Relaxed structures: Fm-3m NaCl(110) on P42/mnm ZnF2(110)

3 cells of NaCl(110) on 3 of ZnF2(110), with [1-1-2] along [1-10]; the film is strained by −2.3% and −2.6% in the plane and +2.1% along its normal. The learned potential PET-MAD placed the film on the substrate, for up to three pairs of terminations. DFT then relaxed up to 6 Å on each side of the interface, with the rest of the substrate held and the rest of the film rigid, and the same atoms of each slab alone.

The interface (30 Cl, 72 F, 30 Na and 36 Zn atoms), relaxed in r2SCAN+rVV10:
168
Lattice="0 6.6227 0 -9.3961 0 0 0 0 53.76" pbc="T T F"
F -9.395 6.622 7.363
F -6.263 6.622 7.363
F -3.131 6.622 7.363
Zn -7.828 0.003 8.5
Zn -4.696 0.003 8.5
Zn -1.564 0.003 8.5
F -7.826 2.089 8.519
F -4.694 2.089 8.519
F -1.562 2.089 8.519
F -7.828 4.542 8.531
F -4.696 4.542 8.531
F -1.564 4.542 8.531
Zn -9.392 3.315 8.734
Zn -6.26 3.315 8.734
Zn -3.128 3.315 8.734
F -6.264 0.009 9.935
F -3.132 0.009 9.935
F 0 0.009 9.935
F -6.263 3.308 10.699
F -3.131 3.308 10.699
F 0.001 3.308 10.699
Zn -9.395 -0.001 11.931
Zn -6.263 -0.001 11.931
Zn -3.131 -0.001 11.931
F -7.828 1.308 11.979
F -4.696 1.308 11.979
F -1.564 1.308 11.979
Zn -7.829 3.31 12.012
Zn -4.697 3.31 12.012
Zn -1.565 3.31 12.012
F -7.828 5.313 11.976
F -4.696 5.313 11.976
F -1.564 5.313 11.976
F -6.264 3.311 13.278
F -3.132 3.311 13.278
F 0 3.311 13.278
F -6.264 0 13.978
F -3.132 0 13.978
F 0 0 13.978
Zn -7.83 0 15.284
Zn -4.698 0 15.284
Zn -1.566 0 15.284
F -7.83 2.005 15.284
F -4.698 2.005 15.284
F -1.566 2.005 15.284
Zn -6.264 3.311 15.284
Zn -3.132 3.311 15.284
Zn 0 3.311 15.284
F -7.83 4.617 15.284
F -4.698 4.617 15.284
F -1.566 4.617 15.284
F -6.264 0 16.59
F -3.132 0 16.59
F 0 0 16.59
F -6.264 3.311 17.289
F -3.132 3.311 17.289
F 0 3.311 17.289
Zn -6.264 0 18.595
Zn -3.132 0 18.595
Zn 0 0 18.595
F -7.83 1.306 18.595
F -4.698 1.306 18.595
F -1.566 1.306 18.595
Zn -7.83 3.311 18.595
Zn -4.698 3.311 18.595
Zn -1.566 3.311 18.595
F -7.83 5.317 18.595
F -4.698 5.317 18.595
F -1.566 5.317 18.595
F -6.264 3.311 19.901
F -3.132 3.311 19.901
F 0 3.311 19.901
F -6.264 0 20.6
F -3.132 0 20.6
F 0 0 20.6
F -1.586 4.608 21.841
F -7.825 2.002 21.914
F -4.686 1.99 21.939
F -1.569 1.991 21.905
Zn -6.255 3.307 21.88
Zn -3.119 3.297 21.924
Zn -0.008 3.316 21.886
F -7.818 4.609 21.886
F -4.677 4.609 21.906
Zn -7.806 6.619 21.887
Zn -1.602 6.607 21.874
Zn -4.682 6.608 21.993
F -0.032 6.546 23.12
F -6.269 6.558 23.251
F -3.092 6.607 23.3
F -6.235 3.35 23.872
F -3.056 3.353 23.942
F -0.056 3.391 23.852
F -7.893 1.294 24.87
Zn -0.027 0.053 25.049
F -4.679 1.329 25.136
Zn -7.8 3.285 25.08
Zn -4.667 3.323 25.182
F -4.742 5.348 25.217
Zn -6.284 0.084 25.314
Zn -1.528 3.358 25.319
F -7.947 5.36 25.347
F -1.508 5.37 25.337
F -1.541 1.28 25.433
Zn -3.163 6.606 25.404
F -9.25 3.143 26.363
F -6.25 3.53 26.481
F -3.16 3.254 26.558
Cl -6.746 0.53 27.533
Na -7.905 4.734 27.651
Cl -3.333 6.445 27.765
Na -4.708 4.1 28.097
Na -1.86 1.965 28.258
Cl -0.674 4.176 28.835
Na -5.359 0.61 30.082
Cl -3.736 2.8 30.24
Cl -6.661 4.827 30.151
Cl -0.598 0.719 30.4
Na -8.528 2.892 30.535
Na -2.199 5.188 30.537
Cl -6.844 1.686 32.271
Na -2.187 1.749 32.341
Na -5.29 3.896 32.328
Na -8.418 6.128 32.259
Cl -3.839 6.19 32.313
Cl -0.636 3.979 32.475
Na -5.327 0.63 34.357
Cl -0.629 0.63 34.357
Na -8.459 2.837 34.357
Cl -3.761 2.837 34.357
Cl -6.893 5.045 34.357
Na -2.195 5.045 34.357
Cl -6.893 1.734 36.36
Na -2.195 1.734 36.36
Na -5.327 3.941 36.36
Cl -0.629 3.941 36.36
Na -8.459 6.149 36.36
Cl -3.761 6.149 36.36
Na -5.327 0.63 38.364
Cl -0.629 0.63 38.364
Na -8.459 2.837 38.364
Cl -3.761 2.837 38.364
Cl -6.893 5.045 38.364
Na -2.195 5.045 38.364
Cl -6.893 1.734 40.367
Na -2.195 1.734 40.367
Na -5.327 3.941 40.367
Cl -0.629 3.941 40.367
Na -8.459 6.149 40.367
Cl -3.761 6.149 40.367
Na -5.33 0.631 42.335
Na -8.463 2.839 42.335
Na -2.198 5.046 42.335
Cl -0.629 0.629 42.39
Cl -3.761 2.837 42.39
Cl -6.893 5.044 42.39
Cl -6.896 1.735 44.339
Cl -0.632 3.943 44.339
Cl -3.764 6.151 44.339
Na -2.195 1.733 44.448
Na -5.327 3.94 44.448
Na -8.459 6.148 44.448
Na -5.333 0.631 46.207
Na -8.465 2.839 46.207
Na -2.201 5.046 46.207
Cl -0.63 0.629 46.416
Cl -3.762 2.836 46.416
Cl -6.894 5.044 46.416

The strained slab of Fm-3m NaCl(110) alone (30 Cl and 30 Na atoms), relaxed in r2SCAN+rVV10:
60
Lattice="0 6.6227 0 -9.3961 0 0 0 0 32" pbc="T T F"
Cl -6.896 1.699 6.948
Cl -0.634 3.904 6.943
Cl -3.765 6.111 6.947
Na -8.463 6.114 7.148
Na -2.199 1.697 7.157
Na -5.331 3.906 7.157
Na -5.33 0.595 8.916
Na -8.466 2.804 8.913
Na -2.193 5.008 8.91
Cl -0.632 0.593 9.022
Cl -3.764 2.802 9.024
Cl -6.897 5.012 9.021
Cl -6.894 1.699 10.978
Na -2.198 1.698 11.031
Na -5.33 3.907 11.03
Cl -0.629 3.904 10.977
Na -8.461 6.114 11.027
Cl -3.761 6.112 10.977
Na -5.327 0.594 12.998
Cl -0.629 0.594 12.998
Na -8.459 2.801 12.998
Cl -3.761 2.801 12.998
Cl -6.893 5.009 12.998
Na -2.195 5.009 12.998
Cl -6.893 1.698 15.001
Na -2.195 1.698 15.001
Na -5.327 3.905 15.001
Cl -0.629 3.905 15.001
Na -8.459 6.113 15.001
Cl -3.761 6.113 15.001
Na -5.327 0.594 17.005
Cl -0.629 0.594 17.005
Na -8.459 2.801 17.005
Cl -3.761 2.801 17.005
Cl -6.893 5.009 17.005
Na -2.195 5.009 17.005
Cl -6.893 1.698 19.009
Na -2.195 1.698 19.009
Na -5.327 3.905 19.009
Cl -0.629 3.905 19.009
Na -8.459 6.113 19.009
Cl -3.761 6.113 19.009
Na -5.33 0.595 20.976
Cl -0.629 0.593 21.031
Na -8.463 2.803 20.976
Cl -3.761 2.801 21.031
Cl -6.893 5.008 21.031
Na -2.198 5.01 20.976
Cl -6.896 1.699 22.98
Cl -0.632 3.907 22.98
Cl -3.764 6.115 22.98
Na -2.195 1.697 23.088
Na -5.327 3.904 23.088
Na -8.459 6.112 23.088
Na -5.333 0.595 24.848
Na -8.465 2.803 24.848
Na -2.201 5.011 24.848
Cl -0.63 0.593 25.057
Cl -3.762 2.8 25.057
Cl -6.894 5.008 25.057
